Relaxed surfaces of Sr3V2O8 (R-3m)

Miller indices refer to the conventional cell with roughly a = 5.6 Å, c = 20.1 Å. A slab's termination, or an adsorbate's site, needn't be the most stable one. Unless it was free, the lattice is the bulk crystal's, which may come from another functional.

A (0001) slab (16 O, 6 Sr and 4 V atoms), relaxed in r2SCAN with the first 10 atoms held:
26
Lattice="5.6093 0 0 -2.8046 4.8578 0 0 0 27.3929" pbc="T T F"
V 0 0 10.556
O 0 1.612 11.133
O -1.409 4.052 11.133
O 1.409 4.052 11.133
Sr 2.805 1.619 11.736
Sr 0 3.239 13.156
O 1.396 0.806 13.758
O 4.213 0.806 13.758
O 2.805 3.246 13.758
V 0 0 14.336
Sr 5.554 0.035 6.587
O 3.927 2.682 6.875
O 3.077 0.054 7.041
O 1.214 2.124 7.135
V 2.785 1.641 7.603
O -2.696 4.832 8.865
Sr -0.177 3.23 9.019
O 3.015 1.699 9.293
O -0.21 3.159 15.598
Sr 2.981 1.627 15.872
O 5.501 0.026 16.026
V 0.019 3.217 17.288
O 1.59 2.734 17.756
O -0.273 4.804 17.851
O -1.123 2.175 18.016
Sr -2.75 4.823 18.304

A (0001) slab with H2O added as an adsorbate (2 H, 17 O, 6 Sr and 4 V atoms), relaxed in r2SCAN with the first 8 atoms held:
29
Lattice="5.6093 0 0 -2.8046 4.8578 0 0 0 27.3929" pbc="T T F"
Sr 5.554 0.035 6.588
O 3.927 2.682 6.876
O 3.077 0.054 7.041
O 1.214 2.124 7.136
V 2.785 1.641 7.604
O -2.696 4.832 8.866
Sr -0.177 3.23 9.02
O 3.015 1.699 9.294
V 5.571 0.005 10.557
O 0.14 1.62 11.097
O 1.273 4.198 11.058
O -1.554 3.938 11.195
Sr 2.731 1.634 11.696
Sr -0.044 3.25 13.158
O 4.277 0.941 13.597
O 1.447 0.648 13.798
O 2.533 3.248 13.789
V 5.54 0.018 14.286
O -0.464 3.21 15.586
Sr 2.973 1.563 15.793
O 5.298 0.163 15.956
V -0.049 3.218 17.239
O 1.547 2.719 17.536
O -0.274 4.787 17.848
O -1.146 2.173 18.076
Sr 2.764 4.816 18.292
H 3.779 2.647 19.456
O 3.332 3.148 20.204
H 2.649 2.555 20.525

A (0001) slab with H2O added as an adsorbate (2 H, 17 O, 6 Sr and 4 V atoms), relaxed in r2SCAN with the first 8 atoms held:
29
Lattice="5.6093 0 0 -2.8046 4.8578 0 0 0 27.3929" pbc="T T F"
Sr 5.554 0.035 6.588
O 3.927 2.682 6.876
O 3.077 0.054 7.041
O 1.214 2.124 7.136
V 2.785 1.641 7.604
O -2.696 4.832 8.866
Sr -0.177 3.23 9.02
O 3.015 1.699 9.294
V 5.571 0.005 10.557
O 0.138 1.619 11.098
O 1.274 4.195 11.058
O -1.552 3.94 11.194
Sr 2.731 1.632 11.696
Sr -0.044 3.248 13.157
O 4.273 0.938 13.601
O 1.443 0.652 13.802
O 2.54 3.247 13.782
V 5.539 0.016 14.287
O -0.455 3.204 15.581
Sr 2.973 1.569 15.799
O 5.294 0.149 15.959
V -0.061 3.215 17.238
O 1.53 2.706 17.556
O -0.285 4.785 17.845
O -1.174 2.171 18.052
Sr 2.758 4.815 18.289
H 3.72 2.607 19.446
O 3.276 3.112 20.192
H 2.547 2.549 20.464

A (0001) slab (16 O, 6 Sr and 4 V atoms), relaxed in r2SCAN with the first 8 atoms held:
26
Lattice="5.6093 0 0 -2.8046 4.8578 0 0 0 27.3929" pbc="T T F"
Sr 5.554 0.035 6.588
O 3.927 2.682 6.876
O 3.077 0.054 7.041
O 1.214 2.124 7.136
V 2.785 1.641 7.604
O -2.696 4.832 8.866
Sr -0.177 3.23 9.02
O 3.015 1.699 9.294
V 5.571 0.005 10.557
O 0.134 1.619 11.098
O 1.275 4.193 11.058
O -1.55 3.943 11.194
Sr 2.73 1.631 11.695
Sr -0.047 3.25 13.162
O 4.268 0.934 13.6
O 1.441 0.655 13.804
O 2.549 3.248 13.777
V 5.537 0.016 14.28
O -0.434 3.185 15.586
Sr 2.977 1.579 15.823
O 5.29 0.139 15.956
V -0.063 3.207 17.254
O 1.54 2.723 17.604
O -0.322 4.788 17.845
O -1.163 2.168 18.042
Sr 2.78 4.799 18.232
